Relaxed structures: I4/mmm WSi2(001) on Fm-3m Pb(100)

5 cells of WSi2(001) on 4 of Pb(100), with [2-10] along [011]; the film is strained by −2.0% and −2.0% in the plane and +0.9% along its normal. The learned potential PET-MAD placed the film on the substrate, for up to three pairs of terminations. DFT then relaxed up to 6 Å on each side of the interface, with the rest of the substrate held and the rest of the film rigid, and the same atoms of each slab alone.

The interface (20 Pb, 30 Si and 15 W atoms), relaxed in r2SCAN+rVV10:
65
Lattice="7.0181 0 0 0 7.0181 0 0 0 35.84" pbc="T T F"
Pb 3.507 3.505 6.505
Pb 7.016 3.505 6.505
Pb 3.507 7.014 6.505
Pb 7.016 7.014 6.505
Pb 1.749 1.749 8.875
Pb 5.258 1.749 8.875
Pb 1.749 5.258 8.875
Pb 5.258 5.258 8.875
Pb 0 0 11.438
Pb 3.509 0 11.438
Pb 0 3.509 11.438
Pb 3.509 3.509 11.438
Pb 1.782 1.731 13.901
Pb 5.241 1.724 13.902
Pb 1.775 5.29 13.901
Pb 5.235 5.283 13.903
Pb 0.001 3.508 16.262
Pb 0.003 0 16.508
Pb 3.509 3.507 16.509
Pb 3.511 7.017 16.888
Si 1.386 0.704 18.962
Si 4.214 2.126 18.962
Si 0.002 3.51 18.976
Si 2.809 4.894 18.962
Si 5.636 6.316 18.962
W 3.511 0.001 20.22
W 6.316 1.407 20.282
W 2.106 2.805 20.282
W 4.917 4.215 20.282
W 0.707 5.614 20.282
Si 1.41 0.699 21.55
Si 4.209 2.103 21.55
Si 0.002 3.51 21.56
Si 2.814 4.918 21.55
Si 5.613 6.322 21.55
Si 3.511 0.001 22.873
Si 6.32 1.404 22.873
Si 2.108 2.809 22.873
Si 4.914 4.211 22.873
Si 0.703 5.616 22.873
W 1.406 0.703 24.176
W 4.213 2.107 24.176
W 0.002 3.51 24.176
W 2.81 4.914 24.176
W 5.617 6.317 24.176
Si 3.511 -0.001 25.484
Si 6.319 1.403 25.484
Si 2.108 2.807 25.484
Si 4.915 4.21 25.484
Si 0.704 5.614 25.484
Si 1.408 0.701 26.801
Si 4.215 2.104 26.801
Si 0.004 3.508 26.801
Si 2.812 4.912 26.801
Si 5.619 6.315 26.801
W 3.513 0 28.049
W 6.32 1.404 28.049
W 2.109 2.808 28.049
W 4.916 4.211 28.049
W 0.705 5.615 28.049
Si 1.41 0.702 29.383
Si 4.217 2.106 29.383
Si 0.006 3.51 29.383
Si 2.813 4.913 29.383
Si 5.621 6.317 29.383

The strained slab of I4/mmm WSi2(001) alone (30 Si and 15 W atoms), relaxed in r2SCAN+rVV10:
45
Lattice="7.0181 0 0 0 7.0181 0 0 0 24" pbc="T T F"
Si 1.405 0.705 6.835
Si 4.212 2.109 6.835
Si 0.002 3.512 6.835
Si 2.809 4.916 6.835
Si 5.616 6.319 6.835
W 3.511 0.003 8.09
W 6.318 1.407 8.09
W 2.107 2.81 8.09
W 4.914 4.214 8.09
W 0.703 5.618 8.09
Si 1.405 0.705 9.381
Si 4.212 2.109 9.381
Si 0.001 3.512 9.381
Si 2.809 4.916 9.381
Si 5.616 6.319 9.381
Si 3.51 0.003 10.702
Si 6.317 1.407 10.703
Si 2.106 2.811 10.702
Si 4.913 4.214 10.702
Si 0.702 5.618 10.702
W 1.404 0.705 12
W 4.211 2.109 12
W 0.001 3.512 12
W 2.808 4.916 12
W 5.615 6.32 12
Si 3.51 0.002 13.308
Si 6.317 1.405 13.308
Si 2.106 2.809 13.308
Si 4.913 4.212 13.308
Si 0.702 5.616 13.308
Si 1.406 0.703 14.625
Si 4.213 2.107 14.625
Si 0.002 3.51 14.625
Si 2.81 4.914 14.625
Si 5.617 6.317 14.625
W 3.511 0.003 15.873
W 6.318 1.406 15.873
W 2.107 2.81 15.873
W 4.915 4.213 15.873
W 0.704 5.617 15.873
Si 1.408 0.705 17.207
Si 4.215 2.108 17.207
Si 0.004 3.512 17.207
Si 2.812 4.915 17.207
Si 5.619 6.319 17.207
